Relaxed structures: Im-3m Na(110) on Pm-3m Sc3InN(110)

9 cells of Na(110) on 4 of Sc3InN(110), with [1-11] along [1-12]; the film is strained by +0.4% and +0.4% in the plane and −0.1% along its normal. The learned potential PET-MAD placed the film on the substrate, for up to three pairs of terminations. DFT then relaxed up to 6 Å on each side of the interface, with the rest of the substrate held and the rest of the film rigid, and the same atoms of each slab alone.

The interface (In16N16Na36Sc48), relaxed in r2SCAN+rVV10:
116
Lattice="8.9061 6.2975 0 -8.9061 6.2975 0 0 0 35.84" pbc="T T F"
Sc -2.232 1.7 6.674
Sc 2.221 1.7 6.674
Sc -2.232 7.997 6.674
Sc 2.221 7.997 6.674
Sc -4.456 6.151 7.838
Sc -0.003 6.151 7.838
Sc 4.45 6.151 7.838
Sc -0.003 12.448 7.838
In -0.004 3.009 8.028
N -6.685 6.373 7.955
N -2.232 6.373 7.955
N 2.221 6.373 7.955
N 6.674 6.373 7.955
In -4.457 9.306 8.028
In -0.004 9.306 8.028
In 4.449 9.306 8.028
Sc -2.227 4.596 9.336
Sc 2.226 4.596 9.336
Sc -2.227 10.894 9.336
Sc 2.226 10.894 9.336
Sc -6.679 7.773 9.618
Sc -2.227 7.773 9.618
Sc 2.227 7.773 9.618
Sc 6.68 7.773 9.618
N -2.23 3.134 11.082
Sc -0.003 3.146 11.084
N 2.223 3.134 11.082
In -4.455 6.247 11.068
In -0.002 6.247 11.068
In 4.451 6.247 11.068
Sc -4.455 9.443 11.084
N -2.23 9.431 11.082
Sc -0.003 9.443 11.084
N 2.223 9.431 11.082
Sc 4.45 9.443 11.084
In -0.002 12.544 11.068
Sc -2.227 1.574 12.639
Sc 2.227 1.574 12.639
Sc -6.679 4.723 12.639
Sc -2.227 4.723 12.639
Sc 2.226 4.723 12.639
Sc 6.679 4.723 12.639
Sc -2.226 7.872 12.639
Sc 2.226 7.872 12.639
In 0.001 3.115 14.217
Sc -8.901 6.296 14.209
N -6.674 6.282 14.211
Sc -4.449 6.293 14.219
N -2.227 6.285 14.216
Sc -0.005 6.291 14.217
N 2.219 6.28 14.211
Sc 4.448 6.299 14.209
N 6.68 6.284 14.204
In -4.452 9.414 14.214
In -0.003 9.414 14.212
In 4.451 9.413 14.213
Sc -2.226 4.673 15.724
Sc 2.22 4.663 15.71
Sc -2.228 10.973 15.7
Sc 2.231 10.962 15.706
Sc -6.664 7.777 15.9
Sc -2.224 7.786 15.901
Sc 2.202 7.772 15.898
Sc 6.684 7.769 15.905
N -2.231 3.166 17.277
N 2.246 3.176 17.334
In 4.439 6.231 17.321
Sc 4.433 9.334 17.345
Sc -0.025 9.389 17.348
N -2.227 9.509 17.341
N 2.207 9.47 17.324
In 0.017 12.527 17.334
Sc 0.014 3.051 17.37
In -4.434 6.194 17.389
In -0.024 6.188 17.395
Sc -4.426 9.374 17.356
Sc 2.3 4.724 18.715
Sc 6.668 4.823 18.702
Sc 2.193 11.007 18.712
Sc -2.256 4.532 18.784
Na -6.452 7.929 19.457
Na -2.184 7.866 19.476
Na 1.915 7.889 19.46
Na -0.558 1.38 20.416
Na 4.952 7.762 20.411
Na 0.048 5.161 20.986
Na -4.564 5.484 20.993
Na 0.011 10.234 21.09
Na 4.546 3.863 21.151
Na 2.87 9.235 23.128
Na -2.598 4.445 23.285
Na -7.423 6.076 23.312
Na 0.998 3.145 23.366
Na 3.251 5.823 23.353
Na -0.294 7.258 23.457
Na 6.613 7.33 23.482
Na -4.296 7.79 23.559
Na -1.817 10.355 23.631
Na -0.345 0.524 26.393
Na 2.623 2.623 26.393
Na -1.335 4.023 26.393
Na 5.592 4.722 26.393
Na -5.293 5.422 26.393
Na 1.634 6.122 26.393
Na -2.324 7.521 26.393
Na 4.602 8.221 26.393
Na 0.644 9.62 26.393
Na 0.644 3.327 29.344
Na -3.314 4.726 29.344
Na 3.613 5.426 29.344
Na -7.272 6.126 29.344
Na -0.345 6.826 29.344
Na 6.582 7.525 29.344
Na -4.303 8.225 29.344
Na 2.623 8.925 29.344
Na -1.335 10.324 29.344

The strained slab of Im-3m Na(110) alone (Na36), relaxed in r2SCAN+rVV10:
36
Lattice="8.9061 6.2975 0 -8.9061 6.2975 0 0 0 22.4" pbc="T T F"
Na -0.34 0.565 6.797
Na 2.651 2.669 6.79
Na -1.304 4.051 6.824
Na 5.602 4.771 6.815
Na -5.328 5.449 6.819
Na -2.37 7.51 6.811
Na 4.654 8.28 6.812
Na 1.665 6.172 6.852
Na 0.591 9.648 6.857
Na 0.664 3.332 9.723
Na -3.307 4.719 9.726
Na 3.627 5.431 9.731
Na -7.251 6.12 9.736
Na -0.35 6.825 9.703
Na 6.598 7.535 9.72
Na -4.285 8.227 9.727
Na 2.648 8.931 9.733
Na -1.331 10.332 9.724
Na -0.336 0.513 12.659
Na 2.633 2.612 12.659
Na -1.325 4.011 12.659
Na 5.602 4.711 12.659
Na -5.283 5.411 12.659
Na 1.643 6.111 12.659
Na -2.315 7.51 12.659
Na 4.612 8.21 12.659
Na 0.654 9.609 12.659
Na 0.654 3.316 15.61
Na -3.304 4.715 15.61
Na 3.623 5.415 15.61
Na -7.262 6.114 15.61
Na -0.335 6.814 15.61
Na 6.591 7.514 15.61
Na -4.294 8.214 15.61
Na 2.633 8.913 15.61
Na -1.325 10.313 15.61
